Relaxed structures: Pm-3m TiIr3(111) on P42/mnm ZnF2(101)

2 cells of TiIr3(111) on 2 of ZnF2(101), with [10-1] along [10-1]; the film is strained by +3.7% and −0.4% in the plane and −0.5% along its normal. The learned potential PET-MAD placed the film on the substrate, for up to three pairs of terminations. DFT then relaxed up to 6 Å on each side of the interface, with the rest of the substrate held and the rest of the film rigid, and the same atoms of each slab alone.

The interface (56 F, 36 Ir, 12 Ti and 28 Zn atoms), relaxed in r2SCAN+rVV10:
132
Lattice="0 5.6338 0 -9.3659 0 0 0 0 43.2" pbc="T T F"
F -8.426 0.797 6.656
F -3.743 0.797 6.656
F -7.968 3.614 6.654
F -3.285 3.614 6.654
Zn -7.171 2.051 7.44
Zn -2.488 2.051 7.44
Zn -9.223 4.866 7.444
Zn -4.54 4.866 7.444
F -6.097 0.369 8.113
F -1.415 0.369 8.113
F -5.611 3.182 8.114
F -0.928 3.182 8.114
F -7.942 1.882 9.285
F -3.259 1.882 9.285
F -8.449 4.696 9.285
F -3.766 4.696 9.285
Zn -6.991 0.238 9.98
Zn -2.308 0.238 9.98
Zn -4.719 3.054 9.982
Zn -0.036 3.054 9.982
F -5.601 1.421 10.775
F -0.918 1.421 10.775
F -6.107 4.24 10.774
F -1.424 4.24 10.774
F -7.948 0.152 11.805
F -3.265 0.152 11.805
F -8.443 2.969 11.805
F -3.76 2.969 11.805
Zn -4.683 1.331 12.593
Zn 0 1.331 12.593
Zn -7.024 4.148 12.593
Zn -2.341 4.148 12.593
F -6.101 2.51 13.382
F -1.418 2.51 13.382
F -5.606 5.327 13.382
F -0.923 5.327 13.382
F -8.443 1.228 14.408
F -3.76 1.228 14.408
F -7.948 4.045 14.408
F -3.265 4.045 14.408
Zn -7.024 2.407 15.197
Zn -2.341 2.407 15.197
Zn -4.683 5.224 15.197
Zn 0 5.224 15.197
F -6.101 0.769 15.985
F -1.418 0.769 15.985
F -5.606 3.585 15.985
F -0.923 3.585 15.985
F -7.948 2.304 17.012
F -3.265 2.304 17.012
F -8.443 5.121 17.012
F -3.76 5.121 17.012
Zn -7.024 0.665 17.8
Zn -2.341 0.665 17.8
Zn -4.683 3.482 17.8
Zn 0 3.482 17.8
F -5.606 1.844 18.588
F -0.923 1.844 18.588
F -6.101 4.661 18.588
F -1.418 4.661 18.588
F -7.933 0.567 19.625
F -3.228 0.584 19.634
F -8.469 3.388 19.632
F -3.784 3.403 19.626
Zn -0.062 1.727 20.387
Zn -4.705 1.75 20.397
Zn -6.985 4.541 20.388
Zn -2.292 4.549 20.397
F -5.521 0.065 21.157
F -0.856 0.061 21.211
F -6.148 2.89 21.223
F -1.522 2.867 21.191
F -8.5 1.7 22.18
F -3.76 1.705 22.229
F -7.867 4.513 22.219
F -3.264 4.522 22.201
Zn -4.567 0.053 23.015
Zn -9.185 0.041 23.068
Zn -7.189 2.819 23.078
Zn -2.486 2.908 23.105
F -6.09 1.178 23.51
F -0.9 4.044 23.485
F -1.407 1.207 23.656
F -5.651 4.053 23.664
Ti -1.188 1.279 25.605
Ir -8.147 2.601 25.649
Ti -5.851 4.054 25.618
Ir -5.8 1.25 25.691
Ir -3.465 2.726 25.66
Ir -1.085 4.072 25.684
Ir -3.466 5.413 25.654
Ir -8.179 5.581 25.657
Ti -7.416 1.265 27.807
Ir -2.743 1.26 27.782
Ir -0.417 2.646 27.796
Ir -5.106 2.674 27.791
Ir -7.427 4.064 27.783
Ti -2.726 4.053 27.801
Ir -5.084 5.449 27.773
Ir -0.404 5.504 27.782
Ti -4.327 1.249 30.016
Ir -8.999 1.253 29.999
Ir -6.661 2.672 29.994
Ir -1.981 2.652 29.991
Ti -9.007 4.076 30.011
Ir -4.316 4.071 29.996
Ir -6.658 5.477 29.982
Ir -1.977 5.484 29.983
Ir -5.911 1.254 32.191
Ti -1.228 1.254 32.191
Ir -8.252 2.663 32.191
Ir -3.569 2.663 32.191
Ti -5.911 4.071 32.191
Ir -1.228 4.071 32.191
Ir -8.252 5.48 32.191
Ir -3.569 5.48 32.191
Ir -2.813 1.253 34.406
Ir -5.159 2.661 34.4
Ir -0.476 2.661 34.399
Ir -7.496 4.07 34.406
Ir -5.159 5.478 34.399
Ir -0.476 5.478 34.4
Ti -7.506 1.255 34.456
Ti -2.823 4.072 34.456
Ir -9.07 1.25 36.544
Ti -4.404 1.251 36.457
Ir -6.766 2.634 36.548
Ir -2.083 2.682 36.55
Ti -9.087 4.068 36.457
Ir -4.388 4.066 36.544
Ir -6.766 5.498 36.55
Ir -2.083 5.451 36.548

The strained slab of Pm-3m TiIr3(111) alone (36 Ir and 12 Ti atoms), relaxed in r2SCAN+rVV10:
48
Lattice="0 5.6338 0 -9.3659 0 0 0 0 24" pbc="T T F"
Ir -5.846 1.245 6.582
Ti -1.155 1.244 6.611
Ir -8.16 2.619 6.564
Ir -3.474 2.691 6.565
Ti -5.837 4.061 6.611
Ir -1.163 4.062 6.582
Ir -3.477 5.435 6.564
Ir -8.157 5.508 6.565
Ti -7.42 1.246 8.681
Ir -2.731 1.246 8.689
Ir -0.403 2.636 8.695
Ir -5.085 2.672 8.695
Ir -7.414 4.063 8.689
Ti -2.737 4.063 8.681
Ir -5.086 5.452 8.695
Ir -0.402 5.489 8.695
Ir -9.012 1.246 10.898
Ti -4.329 1.245 10.93
Ir -1.984 2.648 10.897
Ir -6.667 2.66 10.897
Ti -9.012 4.062 10.93
Ir -4.329 4.062 10.898
Ir -6.667 5.465 10.897
Ir -1.984 5.477 10.897
Ir -5.918 1.246 13.098
Ti -1.235 1.246 13.098
Ir -8.259 2.654 13.098
Ir -3.577 2.654 13.098
Ti -5.918 4.063 13.098
Ir -1.235 4.063 13.098
Ir -8.259 5.471 13.098
Ir -3.577 5.471 13.098
Ir -2.82 1.245 15.313
Ir -5.167 2.653 15.307
Ir -0.483 2.653 15.306
Ir -7.503 4.062 15.313
Ir -5.166 5.47 15.306
Ir -0.484 5.47 15.307
Ti -7.514 1.247 15.363
Ti -2.831 4.064 15.363
Ti -4.412 1.243 17.364
Ti -9.095 4.059 17.364
Ir -9.078 1.241 17.451
Ir -6.773 2.626 17.455
Ir -2.09 2.673 17.457
Ir -4.395 4.058 17.451
Ir -2.09 5.443 17.455
Ir -6.773 5.49 17.457
